Relaxed structures from a DFT study of these cases:
- an O vacancy with added N near the interface of amorphous HfO2 on amorphous In2O3
- an O vacancy near the interface of amorphous HfO2 on amorphous In2O3

They can include metastable forms and reference structures, such as a clean host or a free molecule. Learned potentials proposed many of the starting structures, and made any amorphous part.

A periodic cell (Hf40In52NO157, charge +3), relaxed in r2SCAN:
250
Lattice="11 0 0 0 11 0 0 0 26.2338" pbc="T T T"
Hf 7.704 8.162 0.206
Hf 5.67 5.44 0.32
O 9.519 7.189 0.268
O 5.812 9.473 0.28
O 10.957 4.598 0.419
In 1.822 5.677 0.488
O 3.946 6.391 0.492
O 1.034 0.861 0.576
In 9.798 0.258 0.653
O 7.694 0.929 0.756
O 2.691 3.685 0.993
O 2.748 9.695 1.115
In 4.243 8.27 1.295
In 5.697 0.348 1.409
In 0.727 2.925 1.409
O 3.756 1.287 1.603
O 6.562 7.133 1.605
O 8.655 9.399 1.642
In 10.743 8.328 1.849
O 9.871 2.015 1.931
In 7.882 2.874 2.043
O 1.528 7.212 2.015
O 5.608 4.575 2.107
In 2.096 0.168 2.454
O 6.085 2.001 2.686
In 4.197 3.069 2.691
O 0.961 4.722 2.91
O 0.196 10.166 3.047
O 8.192 4.683 3.183
O 1.319 1.952 3.309
O 4.307 7.46 3.318
In 7.488 9.233 3.303
O 5.613 10.191 3.264
In 6.333 6.027 3.439
In 10.125 5.373 3.573
In 2.383 6.412 3.703
O 10.012 7.48 3.696
In 10.265 1.475 3.963
O 8.23 1.985 4.123
O 3.508 4.512 4.146
O 7.097 7.635 4.471
O 2.672 10.565 4.501
In 6.333 0.945 4.617
In 1.6 3.589 4.633
O 4.339 2 4.675
In 4.246 9.043 4.768
O 10.418 3.466 4.915
In 0.782 9.563 4.991
O 7.89 10.41 4.976
O 2.261 8.037 5.173
In 8.147 3.723 5.315
O 6.333 5.051 5.388
O 1.31 5.599 5.506
In 8.895 7.589 5.567
O 10.722 0.475 5.715
O 9.186 5.566 5.68
In 4.777 3.688 5.838
In 3.216 0.854 6.135
O 5.093 10.672 6.15
O 6.703 2.435 6.287
O 1.88 2.572 6.445
O 10.349 8.883 6.457
O 4.602 7.898 6.602
In 8.997 10.58 6.68
In 10.784 4.849 6.805
In 2.639 6.717 6.867
In 5.988 6.331 7.126
O 4.141 5.183 7.217
O 7.547 7.902 7.157
In 0.342 1.615 7.532
O 4.237 2.288 7.528
O 1.89 10.89 7.608
O 9.822 3.153 7.678
In 5.704 9.375 7.783
In 6.068 1.432 8.006
O 1.499 4.972 8.082
O 7.42 10.782 8.139
O 10.137 0.123 8.419
O 1.587 7.681 8.369
In 2.949 3.606 8.508
O 9.83 6.027 8.502
In 0.436 9.373 8.486
O 7.187 5.191 8.612
In 8.173 7.277 9.072
O 5.956 7.779 9.119
O 4.721 10.892 9.076
O 1.524 2.12 9.366
In 9.068 4.11 9.37
In 0.691 6.165 9.528
In 2.689 0.322 9.592
O 9.636 8.799 9.594
O 6.496 2.216 9.919
In 8.683 10.872 10.012
O 4.055 4.234 10.101
In 6.075 4.309 10.167
O 1.417 9.889 10.386
O 10.754 4.521 10.553
O 9.402 1.825 10.702
In 5.431 0.742 10.979
In 0.439 2.617 11.137
In 5.554 7.822 11.114
O 6.774 10.225 11.09
O 7.981 4.331 11.223
O 3.517 7.262 11.239
O 7.917 7.455 11.219
O 3.494 1.076 11.447
O 0.675 7.022 11.39
In 9.903 8.188 11.638
O 5.794 5.769 11.682
O 1.967 4.095 11.938
In 2.074 8.589 11.872
In 3.725 5.275 11.966
O 9.168 10.158 12.007
In 8.471 2.685 12.406
In 0.296 5.296 12.686
In 7.687 5.92 12.684
O 0.877 1.415 12.879
O 10.288 3.536 13.044
In 2.93 2.362 13.09
O 4.563 3.624 13.124
O 5.829 8.307 13.118
In 7.399 9.629 13.088
O 9.618 6.718 13.242
O 0.295 8.972 13.215
O 5.865 1.124 13.337
O 3.196 9.104 13.542
In 10.39 10.866 13.503
O 8.979 1.381 14.003
O 7.198 3.343 13.997
N 6.259 0.274 14.124
O 4.092 6.016 14.194
O 1.651 3.752 14.469
O 0.952 6.315 14.456
O 6.951 5.857 14.605
O 3.465 1.069 14.679
Hf 0.169 2.556 14.713
O 8.901 9.259 14.735
Hf 5.453 4.29 14.784
Hf 4.491 8.05 14.755
In 2.181 10.399 14.813
Hf 10.593 7.743 14.905
O 0.427 0.473 15.254
Hf 2.498 5.435 15.522
Hf 8.04 2.39 15.659
O 9.664 3.65 15.664
O 6.207 8.355 15.74
O 1.124 8.75 15.716
O 3.696 3.856 15.978
O 3.836 9.755 16.09
Hf 4.787 0.678 16.201
O 5.987 2.553 16.169
O 9.37 6.535 16.202
O 3.324 7.189 16.301
Hf 7.236 6.833 16.413
O 9.058 0.913 16.541
Hf 8.309 10.032 16.589
O 0.836 2.429 16.707
O 5.751 5.4 16.693
O 10.2 9.737 17.239
O 6.369 10.738 17.151
Hf 9.431 4.788 17.335
O 1.728 5.064 17.34
Hf 2.304 8.553 17.393
Hf 0.068 0.705 17.52
O 8.046 3.312 17.532
O 3.622 1.225 17.638
Hf 2.544 3.125 17.678
O 7.989 8.368 17.699
O 1.636 10.447 17.856
Hf 6.24 4.059 18.037
O 0.706 7.493 18.125
O 7.707 5.69 18.23
O 4.416 3.443 18.56
O 10.624 4.494 18.816
O 8.357 10.485 18.846
Hf 10.076 8.599 18.943
O 1.47 1.657 19.022
Hf 6.5 9.797 19.034
O 10.034 1.601 19.066
O 3.248 9.075 19.188
Hf 2.913 0.18 19.416
Hf 1.234 5.844 19.38
O 5.882 7.936 19.353
O 3.17 6.292 19.542
O 2.129 3.906 19.623
O 4.996 10.92 19.767
O 9.056 7.23 19.942
O 6.134 4.544 20.061
Hf 0.217 2.949 20.164
Hf 7.157 6.474 20.219
O 10.511 9.979 20.281
Hf 8.879 0.654 20.451
Hf 4.096 3.701 20.531
Hf 4.038 7.689 20.509
O 7.186 1.865 20.611
O 0.473 7.503 20.583
O 3.641 1.742 20.821
O 7.098 10.268 21.049
O 0.302 4.953 21.179
O 1.943 10.758 21.221
O 8.428 5.173 21.292
O 9.562 2.531 21.373
Hf 5.609 0.83 21.535
O 5.489 6.694 21.478
Hf 0.858 9.128 21.765
Hf 7.454 3.539 21.862
Hf 9.898 6.556 21.856
O 1.077 2.494 21.998
O 3.187 4.755 21.969
O 7.793 7.625 22.01
O 2.776 8.089 22.017
O 5.368 2.902 22.144
O 9.275 0.162 22.387
O 10.01 8.556 22.637
O 4.251 10.932 22.707
Hf 2.465 1.095 22.826
Hf 8.018 9.588 22.879
Hf 1.317 4.466 23.018
O 6.446 4.829 23.197
O 0.683 6.509 23.161
Hf 10.214 1.809 23.311
Hf 6.455 6.85 23.374
O 6.762 0.377 23.525
O 8.201 2.841 23.556
Hf 4.431 4.429 23.615
O 6.139 8.875 23.637
O 0.795 0.615 23.816
O 2.981 2.853 23.808
O 1.168 9.069 23.824
O 9.253 6.297 23.899
O 4.53 6.474 23.912
O 10.757 3.682 24.008
Hf 2.614 7.339 23.995
O 2.489 5.251 24.513
Hf 5.012 10.336 24.532
Hf 10.463 7.905 24.683
O 3.127 0.458 24.848
O 8.566 9.035 24.784
O 3.519 8.928 24.944
O 9.336 1.166 25.049
Hf 7.4 1.8 25.111
In 9.384 4.757 25.323
O 6.899 6.585 25.38
O 4.986 3.876 25.489
O 5.462 1.134 25.605
O 1.266 7.384 25.593
Hf 1.762 10.131 25.557
In 3.531 2.264 25.875
O 7.769 3.684 26.221
O 10.861 9.527 26.227

A periodic cell (Hf40In52NO157, charge +4, net moment 1 μB), relaxed in r2SCAN:
250
Lattice="11 0 0 0 11 0 0 0 26.2338" pbc="T T T"
O 9.524 7.17 0.242
Hf 7.714 8.174 0.209
O 5.848 9.489 0.234
Hf 5.62 5.486 0.317
O 10.992 4.588 0.405
In 1.823 5.692 0.536
O 3.918 6.448 0.495
In 9.823 0.262 0.642
O 1.057 0.842 0.571
O 7.719 0.922 0.739
O 2.715 3.693 0.983
O 2.792 9.681 1.127
In 5.723 0.358 1.389
In 0.753 2.92 1.416
In 4.325 8.294 1.373
O 3.774 1.285 1.582
O 6.51 7.19 1.605
O 8.673 9.38 1.637
O 9.898 2.008 1.92
In 10.741 8.333 1.873
In 7.912 2.872 2.04
O 1.513 7.217 2.049
O 5.598 4.602 2.087
In 2.126 0.158 2.468
O 6.098 2.013 2.664
In 4.207 3.068 2.686
O 0.969 4.713 2.905
O 0.211 10.165 3.048
O 8.194 4.69 3.165
O 5.613 10.161 3.208
O 1.339 1.942 3.303
In 7.497 9.219 3.301
In 6.332 6.022 3.449
O 4.306 7.441 3.362
In 10.135 5.36 3.59
In 2.377 6.409 3.737
O 10.001 7.469 3.699
In 10.276 1.458 3.961
O 8.242 1.983 4.097
O 3.51 4.501 4.139
O 7.104 7.627 4.473
O 2.68 10.545 4.503
In 6.337 0.936 4.599
In 1.607 3.575 4.638
O 4.339 1.984 4.653
In 4.247 9.025 4.807
O 10.426 3.445 4.905
O 7.907 10.419 4.941
In 0.785 9.553 5.001
O 2.249 8.023 5.215
In 8.143 3.712 5.306
O 6.336 5.049 5.391
O 1.308 5.576 5.522
In 8.896 7.558 5.577
O 10.736 0.452 5.712
O 9.199 5.537 5.675
In 4.783 3.675 5.822
In 3.227 0.84 6.132
O 5.106 10.651 6.129
O 6.697 2.42 6.249
O 1.873 2.557 6.454
O 10.36 8.848 6.467
O 4.595 7.889 6.62
In 9.01 10.55 6.656
In 10.787 4.8 6.823
In 2.62 6.701 6.91
O 4.123 5.162 7.194
In 5.966 6.311 7.156
O 7.555 7.886 7.172
O 4.237 2.281 7.502
In 0.358 1.575 7.556
O 1.909 10.868 7.617
O 9.843 3.102 7.696
In 5.715 9.357 7.809
In 6.071 1.416 7.976
O 1.492 4.979 8.118
O 7.439 10.769 8.089
O 10.155 0.061 8.41
In 2.935 3.588 8.472
O 9.848 5.954 8.473
O 1.641 7.659 8.489
In 0.454 9.341 8.511
O 7.218 5.151 8.602
In 8.232 7.192 9.034
O 5.875 7.664 9.071
O 4.764 10.905 9.052
O 1.542 2.107 9.387
In 9.062 3.998 9.418
In 2.751 0.319 9.586
In 0.631 6.149 9.575
O 9.676 8.723 9.645
O 6.512 2.249 9.832
O 4.074 4.322 10.02
In 8.693 10.825 9.962
In 6.104 4.324 10.17
O 1.443 9.905 10.392
O 9.421 1.838 10.647
O 10.72 4.548 10.607
O 6.751 10.011 10.877
In 5.563 0.767 11.019
In 0.411 2.631 11.147
In 5.814 7.877 11.08
O 7.955 7.227 11.156
O 7.944 4.247 11.274
O 3.571 1.017 11.422
O 0.651 7.005 11.488
In 9.767 8.168 11.736
O 5.786 5.77 11.754
O 1.975 4.018 11.933
In 3.724 5.163 11.897
O 3.689 7.348 11.898
In 1.98 8.614 11.878
O 9.146 10.226 11.975
In 8.315 2.528 12.373
O 6.76 1.127 12.748
In 0.241 5.314 12.813
In 7.667 5.785 12.823
O 0.908 1.403 12.916
In 2.986 2.292 12.999
O 10.237 3.531 13.026
In 7.247 10.114 13.05
O 4.694 3.455 13.102
O 5.954 8.509 13.056
O 0.171 8.964 13.314
O 9.498 6.746 13.374
In 10.343 10.893 13.511
O 3.071 9.177 13.552
O 3.825 5.703 14.049
Hf 4.388 7.691 14.012
O 9.134 1.555 14.118
O 7.375 3.918 14.189
O 1.566 3.886 14.424
O 6.324 6.4 14.581
O 8.715 9.547 14.632
O 3.507 1.103 14.701
Hf 0.165 2.581 14.664
O 0.755 6.379 14.709
Hf 5.35 4.319 14.771
In 2.195 10.504 14.814
O 5.786 10.363 15.021
Hf 10.488 7.928 15.065
O 0.411 0.489 15.3
N 4.99 9.364 15.396
Hf 2.384 5.433 15.536
Hf 8.137 2.536 15.627
O 1.192 8.888 15.74
O 9.776 3.733 15.756
O 6.064 2.63 16.032
O 3.656 3.78 15.986
O 3.355 7.275 15.995
Hf 4.872 0.976 16.248
O 9.066 6.519 16.156
O 4.058 9.862 16.278
Hf 7.078 6.805 16.433
Hf 8.262 10.149 16.549
O 9.138 0.96 16.604
O 0.936 2.479 16.673
O 5.696 5.312 16.732
O 9.87 8.995 16.916
O 6.962 8.627 17.097
Hf 2.329 8.457 17.329
O 6.436 0.174 17.376
Hf 9.408 4.879 17.378
O 1.847 5.085 17.421
Hf 0.134 0.859 17.503
O 3.508 1.124 17.62
O 8.079 3.364 17.551
Hf 2.594 3.142 17.712
O 1.316 10.28 18.024
Hf 6.28 4.058 18.113
O 0.784 7.406 18.065
O 7.632 5.765 18.232
O 4.498 3.301 18.571
O 8.528 10.177 18.741
O 10.673 4.529 18.795
O 10.032 1.617 19.046
O 1.474 1.682 19.011
Hf 10.259 8.668 18.972
Hf 6.484 9.848 18.978
O 3.265 9.087 19.085
Hf 2.887 0.148 19.436
Hf 1.307 5.843 19.406
O 5.913 7.994 19.392
O 3.228 6.355 19.534
O 2.189 3.911 19.652
O 9.032 7.377 19.762
O 4.957 10.835 19.853
O 6.127 4.584 20.09
Hf 0.221 2.977 20.173
Hf 7.16 6.54 20.256
Hf 8.92 0.602 20.428
O 10.529 10.053 20.37
O 0.477 7.561 20.543
Hf 4.07 7.767 20.511
O 7.209 1.867 20.558
Hf 4.129 3.665 20.553
O 3.645 1.721 20.822
O 7.194 10.295 20.955
O 0.332 4.976 21.169
O 8.49 5.193 21.201
O 1.972 10.748 21.231
O 9.577 2.52 21.345
O 5.496 6.763 21.498
Hf 5.652 0.821 21.554
Hf 7.499 3.546 21.815
Hf 0.884 9.15 21.822
Hf 9.92 6.58 21.858
O 1.1 2.516 21.982
O 3.228 4.756 21.96
O 7.847 7.61 21.984
O 2.786 8.1 22.02
O 5.404 2.884 22.134
O 9.261 0.194 22.378
O 10.026 8.573 22.645
O 4.263 10.947 22.709
Hf 2.493 1.109 22.83
Hf 8.036 9.607 22.87
Hf 1.344 4.476 23.019
O 6.477 4.852 23.12
O 0.692 6.528 23.138
Hf 10.229 1.823 23.302
Hf 6.497 6.857 23.395
O 6.774 0.366 23.466
O 8.205 2.836 23.515
Hf 4.465 4.44 23.608
O 6.154 8.884 23.575
O 0.801 0.611 23.766
O 3.007 2.865 23.802
O 9.26 6.298 23.864
O 1.188 9.069 23.855
O 10.766 3.703 23.984
O 4.581 6.472 23.951
Hf 2.644 7.343 24.016
O 2.519 5.261 24.492
Hf 5.029 10.334 24.524
Hf 10.48 7.913 24.695
O 8.56 9.029 24.767
O 3.134 0.465 24.85
O 3.544 8.939 24.928
O 9.357 1.168 25.029
Hf 7.429 1.828 25.11
In 9.412 4.789 25.336
O 6.925 6.572 25.393
O 5.021 3.892 25.476
O 5.493 1.145 25.569
O 1.278 7.364 25.59
Hf 1.797 10.127 25.597
In 3.561 2.272 25.871
O 7.831 3.652 26.197
O 10.873 9.515 26.223

A periodic cell (Hf40In52NO157, charge +3, net moment 2 μB), relaxed in r2SCAN:
250
Lattice="11 0 0 0 11 0 0 0 26.2338" pbc="T T T"
Hf 7.701 8.148 0.199
Hf 5.696 5.415 0.319
O 9.519 7.173 0.254
O 5.805 9.453 0.286
O 10.959 4.597 0.419
In 1.831 5.667 0.471
O 3.966 6.364 0.486
In 9.79 0.253 0.647
O 1.023 0.858 0.575
O 7.689 0.928 0.753
O 2.692 3.676 0.991
O 2.733 9.695 1.103
In 4.207 8.255 1.267
In 5.696 0.334 1.409
In 0.725 2.92 1.403
O 3.756 1.28 1.603
O 6.599 7.093 1.599
O 8.655 9.39 1.631
In 10.751 8.318 1.835
O 9.867 2.013 1.929
In 7.878 2.868 2.042
O 1.547 7.209 2.001
O 5.617 4.556 2.111
In 2.093 0.165 2.447
O 6.087 1.986 2.689
In 4.2 3.058 2.692
O 0.967 4.721 2.909
O 0.199 10.155 3.042
O 8.198 4.672 3.188
O 1.32 1.95 3.305
O 4.316 7.455 3.3
In 7.493 9.22 3.292
O 5.621 10.186 3.27
In 6.337 6.019 3.437
In 10.129 5.368 3.572
In 2.391 6.404 3.692
O 10.02 7.475 3.687
In 10.268 1.474 3.96
O 8.233 1.977 4.13
O 3.515 4.506 4.147
O 7.099 7.629 4.47
O 2.679 10.559 4.496
In 6.341 0.936 4.619
In 1.603 3.586 4.631
O 4.347 1.995 4.678
In 4.26 9.035 4.758
O 10.422 3.466 4.915
In 0.794 9.553 4.979
O 7.905 10.396 4.964
O 2.279 8.028 5.165
In 8.155 3.72 5.314
O 6.341 5.047 5.388
O 1.316 5.598 5.504
In 8.9 7.592 5.561
O 10.738 0.478 5.712
O 9.19 5.568 5.684
In 4.784 3.682 5.838
In 3.224 0.846 6.13
O 5.102 10.667 6.145
O 6.707 2.439 6.292
O 1.894 2.568 6.44
O 10.363 8.882 6.449
O 4.622 7.893 6.604
In 9.015 10.585 6.662
In 10.79 4.856 6.808
In 2.656 6.708 6.858
In 6.009 6.324 7.123
O 4.159 5.178 7.221
O 7.559 7.905 7.161
In 0.359 1.621 7.53
O 4.242 2.281 7.534
O 1.899 10.89 7.609
O 9.838 3.154 7.678
In 5.733 9.374 7.77
In 6.074 1.434 8.011
O 1.516 4.97 8.075
O 7.438 10.799 8.107
O 10.158 0.119 8.414
O 1.609 7.678 8.359
In 2.965 3.608 8.516
O 9.839 6.033 8.514
In 0.454 9.366 8.47
O 7.206 5.21 8.639
In 8.184 7.29 9.087
O 5.99 7.784 9.13
O 4.727 10.877 9.072
O 1.54 2.123 9.373
In 9.098 4.1 9.386
In 0.716 6.168 9.524
In 2.696 0.322 9.592
O 9.662 8.772 9.582
O 6.499 2.201 9.938
In 8.709 10.934 9.983
O 4.08 4.236 10.105
In 6.099 4.293 10.18
O 1.433 9.876 10.383
O 10.785 4.543 10.545
O 9.405 1.895 10.681
In 5.433 0.702 10.977
O 6.846 10.271 10.994
In 0.458 2.648 11.148
In 5.484 7.77 11.091
O 8.002 4.355 11.238
O 3.481 7.219 11.22
O 7.904 7.582 11.324
O 0.719 7.02 11.394
O 3.521 1.059 11.459
In 9.992 8.21 11.619
O 5.817 5.764 11.693
O 1.99 4.099 11.939
In 2.098 8.598 11.883
O 9.254 10.206 11.94
In 3.747 5.247 11.987
In 8.496 2.707 12.434
In 0.339 5.329 12.718
In 7.728 5.924 12.693
O 0.911 1.433 12.872
In 7.503 9.39 12.852
O 10.308 3.598 13.024
In 2.924 2.361 13.106
O 4.592 3.576 13.128
O 5.751 8.384 13.064
O 9.64 6.757 13.237
O 0.315 8.984 13.226
O 6.579 0.377 13.503
In 10.403 10.872 13.508
O 3.192 9.102 13.556
O 9.197 1.509 14.033
O 7.178 3.289 14.014
O 4.087 6.017 14.182
O 1.631 3.782 14.462
O 0.932 6.353 14.498
O 3.577 1.05 14.642
O 6.938 5.851 14.589
O 8.855 9.284 14.616
N 6.673 0.488 14.731
Hf 0.129 2.569 14.712
Hf 5.448 4.282 14.796
Hf 4.494 8.072 14.764
In 2.215 10.423 14.823
Hf 10.587 7.797 14.943
O 0.46 0.477 15.254
Hf 2.489 5.442 15.524
Hf 8.009 2.352 15.672
O 9.639 3.657 15.669
O 6.257 8.401 15.679
O 1.16 8.768 15.706
O 3.67 3.854 15.972
O 3.848 9.767 16.106
O 5.954 2.622 16.247
O 9.335 6.551 16.195
Hf 4.774 0.687 16.258
O 3.332 7.199 16.301
Hf 7.22 6.832 16.403
Hf 8.189 10.02 16.487
O 9.025 0.869 16.552
O 0.797 2.419 16.712
O 5.722 5.424 16.681
O 10.119 9.651 17.08
Hf 9.411 4.787 17.327
O 1.704 5.069 17.335
O 6.319 10.745 17.253
Hf 2.271 8.531 17.409
Hf 0.024 0.681 17.491
O 8.035 3.308 17.535
O 3.574 1.225 17.649
Hf 2.503 3.134 17.684
O 7.922 8.38 17.671
O 1.572 10.421 17.872
Hf 6.212 4.058 18.013
O 0.653 7.497 18.114
O 7.68 5.691 18.213
O 4.381 3.454 18.552
O 10.602 4.487 18.813
O 8.4 10.416 18.848
Hf 9.98 8.639 18.873
O 1.446 1.654 19.02
O 10.012 1.591 19.052
Hf 6.509 9.773 19.063
O 3.209 9.075 19.194
O 5.856 7.92 19.341
Hf 2.879 0.17 19.427
Hf 1.194 5.848 19.381
O 3.131 6.307 19.514
O 2.103 3.909 19.625
O 4.971 10.88 19.792
O 9.032 7.241 19.912
O 6.12 4.525 20.055
Hf 0.196 2.941 20.157
Hf 7.14 6.458 20.207
O 10.512 9.964 20.243
Hf 8.875 0.64 20.446
Hf 4.08 3.691 20.526
Hf 4.018 7.682 20.496
O 7.176 1.846 20.601
O 0.465 7.467 20.599
O 3.626 1.733 20.815
O 7.103 10.267 21.052
O 0.276 4.937 21.183
O 1.92 10.757 21.229
O 8.415 5.165 21.273
O 9.545 2.521 21.366
Hf 5.593 0.821 21.529
O 5.472 6.684 21.464
Hf 0.837 9.112 21.739
Hf 7.441 3.529 21.846
Hf 9.882 6.551 21.841
O 1.058 2.483 21.999
O 3.173 4.749 21.962
O 7.779 7.617 21.997
O 2.765 8.087 22.008
O 5.356 2.891 22.136
O 9.284 0.148 22.379
O 9.997 8.549 22.622
O 4.241 10.931 22.713
Hf 2.451 1.09 22.83
Hf 8.016 9.58 22.879
Hf 1.301 4.46 23.013
O 6.433 4.823 23.183
O 0.667 6.5 23.167
Hf 10.204 1.806 23.307
Hf 6.439 6.844 23.359
O 6.76 0.368 23.529
O 8.186 2.833 23.546
Hf 4.419 4.426 23.608
O 6.133 8.87 23.632
O 0.787 0.618 23.837
O 2.971 2.849 23.805
O 1.154 9.067 23.808
O 9.241 6.29 23.886
O 4.515 6.472 23.893
O 10.744 3.677 24.01
Hf 2.603 7.338 23.98
O 2.481 5.247 24.508
Hf 5.005 10.329 24.53
Hf 10.459 7.894 24.669
O 3.122 0.454 24.85
O 8.567 9.026 24.778
O 3.509 8.922 24.94
O 9.324 1.164 25.046
Hf 7.389 1.797 25.104
In 9.382 4.765 25.326
O 6.888 6.582 25.364
O 4.987 3.864 25.478
Hf 1.745 10.131 25.541
O 5.458 1.121 25.607
O 1.264 7.384 25.587
In 3.531 2.258 25.873
O 7.755 3.696 26.222
O 10.852 9.521 26.221

A periodic cell (Hf40In52NO157, charge +2, net moment 1 μB), relaxed in r2SCAN:
250
Lattice="11 0 0 0 11 0 0 0 26.2338" pbc="T T T"
Hf 7.697 8.142 0.203
Hf 5.692 5.41 0.314
O 9.515 7.18 0.267
O 5.794 9.448 0.298
O 10.944 4.588 0.413
In 1.821 5.658 0.468
O 3.958 6.356 0.487
O 1.016 0.858 0.577
In 9.784 0.248 0.651
O 7.682 0.922 0.756
O 2.681 3.669 0.99
O 2.719 9.696 1.103
In 4.187 8.25 1.26
In 5.689 0.329 1.416
In 0.713 2.916 1.403
O 3.749 1.277 1.608
O 6.598 7.078 1.596
O 8.644 9.393 1.64
In 10.746 8.318 1.838
O 9.857 2.006 1.936
In 7.87 2.865 2.044
O 1.544 7.207 1.997
O 5.611 4.551 2.108
In 2.082 0.164 2.449
O 6.081 1.983 2.693
In 4.195 3.057 2.692
O 0.958 4.721 2.899
O 0.193 10.154 3.051
O 8.194 4.668 3.185
O 1.31 1.949 3.306
O 4.307 7.469 3.298
In 7.494 9.232 3.31
O 5.621 10.195 3.289
In 6.351 6.01 3.431
In 10.122 5.369 3.57
In 2.388 6.411 3.691
O 10.009 7.476 3.686
In 10.259 1.473 3.968
O 8.224 1.978 4.136
O 3.507 4.509 4.142
O 7.096 7.627 4.469
O 2.672 10.569 4.501
In 6.334 0.942 4.634
In 1.595 3.592 4.625
O 4.342 2.001 4.681
In 4.252 9.044 4.764
O 10.415 3.469 4.904
In 0.786 9.567 4.999
O 7.895 10.399 4.992
O 2.27 8.037 5.164
In 8.156 3.715 5.334
O 6.34 5.044 5.381
O 1.305 5.606 5.49
In 8.896 7.596 5.568
O 10.719 0.478 5.721
O 9.185 5.571 5.672
In 4.778 3.688 5.842
In 3.212 0.859 6.138
O 5.088 10.679 6.167
O 6.701 2.436 6.304
O 1.877 2.574 6.431
O 10.35 8.886 6.457
O 4.61 7.911 6.61
In 8.997 10.581 6.701
In 10.787 4.869 6.805
In 2.645 6.718 6.86
In 6.003 6.344 7.105
O 4.155 5.196 7.205
O 7.545 7.916 7.159
In 0.345 1.631 7.534
O 4.231 2.297 7.534
O 1.896 10.899 7.613
O 9.813 3.167 7.652
In 5.697 9.399 7.804
In 6.064 1.449 8.038
O 1.52 4.992 8.059
O 7.423 10.801 8.162
O 10.145 0.141 8.427
O 1.596 7.697 8.352
In 2.958 3.624 8.526
O 9.84 6.043 8.482
In 0.443 9.385 8.503
O 7.193 5.235 8.602
In 8.185 7.297 9.076
O 4.736 10.923 9.129
O 5.978 7.849 9.167
O 1.532 2.139 9.358
In 9.09 4.11 9.375
In 0.703 6.182 9.515
In 2.692 0.34 9.603
O 9.647 8.813 9.591
O 6.472 2.274 9.927
In 8.704 10.933 10.04
O 4.075 4.289 10.09
In 6.097 4.358 10.167
O 1.442 9.891 10.386
O 10.791 4.535 10.505
O 9.41 1.893 10.672
In 5.381 0.851 11.043
In 0.464 2.657 11.15
O 8.004 4.371 11.215
O 3.525 7.254 11.247
O 7.925 7.481 11.214
In 5.554 7.809 11.155
O 6.856 10.524 11.229
O 0.684 7.038 11.373
O 3.456 1.129 11.47
O 5.812 5.772 11.717
In 9.918 8.198 11.652
O 1.99 4.122 11.929
In 2.089 8.587 11.885
In 3.747 5.268 11.993
O 9.228 10.162 11.992
In 8.509 2.725 12.414
In 0.35 5.335 12.71
In 7.725 5.952 12.69
O 0.898 1.429 12.856
O 10.325 3.6 12.995
O 4.58 3.567 13.116
O 5.881 8.38 13.112
In 7.436 9.727 13.142
In 2.887 2.387 13.161
O 9.646 6.733 13.246
O 0.349 8.976 13.22
O 3.226 9.109 13.538
In 10.451 10.862 13.483
O 9.246 1.507 13.985
O 7.163 3.238 13.965
O 4.114 6.015 14.181
O 5.756 0.425 14.311
O 0.99 6.362 14.45
O 1.611 3.795 14.461
N 7.065 0.268 14.603
O 6.98 5.802 14.596
Hf 0.119 2.551 14.715
O 8.982 9.176 14.733
O 3.299 1.124 14.783
Hf 5.467 4.255 14.781
Hf 4.511 8.073 14.762
In 2.169 10.373 14.814
Hf 10.584 7.755 14.952
O 0.428 0.46 15.267
Hf 2.503 5.439 15.516
Hf 7.974 2.241 15.608
O 9.612 3.609 15.626
O 6.247 8.35 15.718
O 1.139 8.742 15.732
O 3.679 3.848 15.958
O 3.817 9.738 16.106
Hf 4.743 0.674 16.192
O 5.943 2.575 16.2
O 9.374 6.487 16.208
O 3.35 7.188 16.298
Hf 7.255 6.807 16.404
Hf 8.215 10.047 16.505
O 9.082 0.875 16.566
O 0.789 2.431 16.714
O 5.749 5.392 16.671
O 10.149 9.698 17.177
O 6.288 10.709 17.224
Hf 9.41 4.703 17.298
O 1.716 5.069 17.331
Hf 2.298 8.529 17.4
Hf 0.037 0.67 17.494
O 8.017 3.244 17.495
O 3.583 1.235 17.672
Hf 2.514 3.108 17.663
O 7.971 8.362 17.67
O 1.603 10.413 17.873
Hf 6.225 4.022 17.996
O 0.674 7.49 18.122
O 7.698 5.646 18.211
O 4.384 3.467 18.546
O 10.602 4.461 18.804
O 8.348 10.446 18.844
Hf 10.006 8.605 18.882
O 1.438 1.639 19.026
Hf 6.487 9.767 19.037
O 10.009 1.578 19.064
O 3.236 9.061 19.195
O 5.866 7.899 19.341
Hf 2.891 0.171 19.401
Hf 1.197 5.828 19.358
O 3.136 6.281 19.533
O 2.103 3.891 19.615
O 4.973 10.884 19.792
O 9.037 7.208 19.922
Hf 0.194 2.926 20.148
O 6.134 4.502 20.05
Hf 7.145 6.436 20.189
O 10.486 9.95 20.259
Hf 8.868 0.625 20.442
Hf 4.078 3.691 20.512
Hf 4.022 7.665 20.496
O 7.172 1.839 20.613
O 0.464 7.465 20.593
O 3.626 1.734 20.817
O 7.087 10.255 21.062
O 0.276 4.931 21.177
O 1.92 10.748 21.226
O 8.41 5.157 21.293
O 9.541 2.513 21.373
Hf 5.589 0.815 21.522
O 5.477 6.656 21.461
Hf 0.834 9.108 21.736
Hf 7.437 3.52 21.85
Hf 9.883 6.543 21.835
O 1.054 2.473 22
O 3.168 4.738 21.963
O 7.777 7.612 21.999
O 2.768 8.078 22.01
O 5.353 2.889 22.141
O 9.274 0.14 22.387
O 9.995 8.539 22.628
O 4.242 10.926 22.716
Hf 2.449 1.081 22.818
Hf 8.009 9.569 22.873
Hf 1.3 4.452 23.003
O 6.434 4.811 23.202
O 0.669 6.492 23.161
Hf 10.202 1.795 23.302
Hf 6.435 6.833 23.35
O 6.759 0.358 23.547
O 8.188 2.83 23.556
Hf 4.417 4.413 23.603
O 6.126 8.86 23.639
O 0.787 0.606 23.835
O 2.97 2.837 23.804
O 1.151 9.056 23.809
O 9.244 6.281 23.895
O 4.509 6.463 23.89
O 10.746 3.665 24.007
Hf 2.598 7.327 23.977
O 2.474 5.237 24.507
Hf 5.002 10.322 24.531
Hf 10.451 7.885 24.67
O 8.561 9.019 24.782
O 3.119 0.446 24.851
O 3.502 8.912 24.947
O 9.325 1.162 25.052
Hf 7.386 1.781 25.102
In 9.371 4.736 25.308
O 6.882 6.582 25.362
O 4.975 3.858 25.481
Hf 1.738 10.127 25.533
O 5.45 1.115 25.615
O 1.255 7.373 25.587
In 3.523 2.251 25.871
O 7.743 3.69 26.225
O 10.849 9.519 26.226
